Relaxed crystal structures

CoNiSi (P-62m), relaxed in r2SCAN:
{"group": "P-62m", "cell": {"a": 6.447, "c": 2.672}, "sites": [["Co", "3f", 0.288, 0, 0], ["Ni", "3g", 0.6246, 0, 0.5], ["Si", "2c", "1/3", "2/3", 0], ["Si", "1b", 0, 0, 0.5]]}

Co5Ni26Si12 (P321), relaxed in r2SCAN:
{"group": "P321", "cell": {"a": 6.616, "c": 12.129}, "sites": [["Co", "1b", 0, 0, 0.5], ["Co", "2c", 0, 0, 0.0926], ["Ni", "2d", "1/3", "2/3", 0.074], ["Co", "2d", "1/3", "2/3", 0.5672], ["Ni", "6g", 0.4117, 0.0793, 0.0958], ["Ni", "6g", 0.2982, 0.3324, 0.1978], ["Ni", "6g", 0.3554, 0.0304, 0.3048], ["Ni", "6g", 0.3099, 0.3669, 0.4035], ["Si", "2c", 0, 0, 0.2949], ["Si", "2d", "1/3", "2/3", 0.2741], ["Si", "2d", "1/3", "2/3", 0.7713], ["Si", "3e", 0.6748, 0, 0], ["Si", "3f", 0.3493, 0, 0.5]]}

Co5Ni3Si4 (Pm), relaxed in PBEsol:
{"group": "Pm", "cell": {"a": 4.843, "b": 3.687, "c": 6.973, "beta": 90.43}, "sites": [["Co", "1a", 0.038, 0, 0.215], ["Ni", "1a", 0.5389, 0, 0.2818], ["Ni", "1b", 0.4617, 0.5, 0.7131], ["Ni", "1b", 0.9639, 0.5, 0.7812], ["Co", "1a", 0.1716, 0, 0.564], ["Co", "1a", 0.6773, 0, 0.9314], ["Co", "1b", 0.3324, 0.5, 0.0641], ["Co", "1b", 0.8223, 0.5, 0.4337], ["Si", "1a", 0.705, 0, 0.6039], ["Si", "1a", 0.2066, 0, 0.8971], ["Si", "1b", 0.8021, 0.5, 0.1042], ["Si", "1b", 0.2866, 0.5, 0.3892]]}

Ni31Ge5Si7 (P321), relaxed in PBEsol:
{"group": "P321", "cell": {"a": 6.648, "c": 12.237}, "sites": [["Ni", "1b", 0, 0, 0.5], ["Ni", "2c", 0, 0, 0.0957], ["Ni", "2d", "1/3", "2/3", 0.0705], ["Ni", "2d", "1/3", "2/3", 0.5793], ["Ni", "6g", 0.4073, 0.0748, 0.0943], ["Ni", "6g", 0.3008, 0.3373, 0.194], ["Ni", "6g", 0.3626, 0.0287, 0.2991], ["Ni", "6g", 0.3074, 0.363, 0.4], ["Ge", "2c", 0, 0, 0.2933], ["Si", "2d", "1/3", "2/3", 0.2729], ["Si", "2d", "1/3", "2/3", 0.7788], ["Si", "3e", 0.6808, 0, 0], ["Ge", "3f", 0.3543, 0, 0.5]]}

Ni31Ge6Si6 (P321), relaxed in PBEsol:
{"group": "P321", "cell": {"a": 6.676, "c": 12.182}, "sites": [["Ni", "1b", 0, 0, 0.5], ["Ni", "2c", 0, 0, 0.0954], ["Ni", "2d", "1/3", "2/3", 0.0649], ["Ni", "2d", "1/3", "2/3", 0.5626], ["Ni", "6g", 0.3954, 0.0633, 0.0952], ["Ni", "6g", 0.2976, 0.3352, 0.1936], ["Ni", "6g", 0.3604, 0.0351, 0.3077], ["Ni", "6g", 0.308, 0.3643, 0.4044], ["Ge", "2c", 0, 0, 0.2932], ["Ge", "2d", "1/3", "2/3", 0.2765], ["Ge", "2d", "1/3", "2/3", 0.779], ["Si", "3e", 0.6796, 0, 0], ["Si", "3f", 0.351, 0, 0.5]]}

Ni31Ge6Si6 (P321), relaxed in r2SCAN:
{"group": "P321", "cell": {"a": 6.684, "c": 12.228}, "sites": [["Ni", "1b", 0, 0, 0.5], ["Ni", "2c", 0, 0, 0.0949], ["Ni", "2d", "1/3", "2/3", 0.0653], ["Ni", "2d", "1/3", "2/3", 0.5623], ["Ni", "6g", 0.3978, 0.0658, 0.0947], ["Ni", "6g", 0.2974, 0.335, 0.1934], ["Ni", "6g", 0.3598, 0.0349, 0.3081], ["Ni", "6g", 0.308, 0.3657, 0.4048], ["Ge", "2c", 0, 0, 0.2925], ["Ge", "2d", "1/3", "2/3", 0.2751], ["Ge", "2d", "1/3", "2/3", 0.7777], ["Si", "3e", 0.6796, 0, 0], ["Si", "3f", 0.351, 0, 0.5]]}

Ni31Ge6Si6 (P3), relaxed in r2SCAN:
{"group": "P3", "cell": {"a": 6.669, "c": 12.294}, "sites": [["Ni", "1a", 0, 0, 0.502], ["Ni", "1a", 0, 0, 0.0774], ["Ni", "1a", 0, 0, 0.8807], ["Ni", "1b", "1/3", "2/3", 0.0511], ["Ni", "1c", "2/3", "1/3", 0.9016], ["Ni", "1b", "1/3", "2/3", 0.5378], ["Ni", "1c", "2/3", "1/3", 0.4087], ["Ni", "3d", 0.4074, 0.0732, 0.0738], ["Ni", "3d", 0.0747, 0.4098, 0.8744], ["Ni", "3d", 0.3029, 0.3325, 0.1766], ["Ni", "3d", 0.3306, 0.2979, 0.7758], ["Ni", "3d", 0.3657, 0.0344, 0.2835], ["Ni", "3d", 0.0438, 0.3537, 0.6649], ["Ni", "3d", 0.299, 0.3503, 0.3845], ["Ni", "3d", 0.3812, 0.3169, 0.5729], ["Ge", "1a", 0, 0, 0.2745], ["Si", "1a", 0, 0, 0.6927], ["Ge", "1b", "1/3", "2/3", 0.2549], ["Ge", "1c", "2/3", "1/3", 0.7016], ["Si", "1b", "1/3", "2/3", 0.7464], ["Si", "1c", "2/3", "1/3", 0.2008], ["Ge", "3d", 0.6797, -0.0027, -0.0236], ["Si", "3d", 0.3518, 0.0046, 0.4738]]}
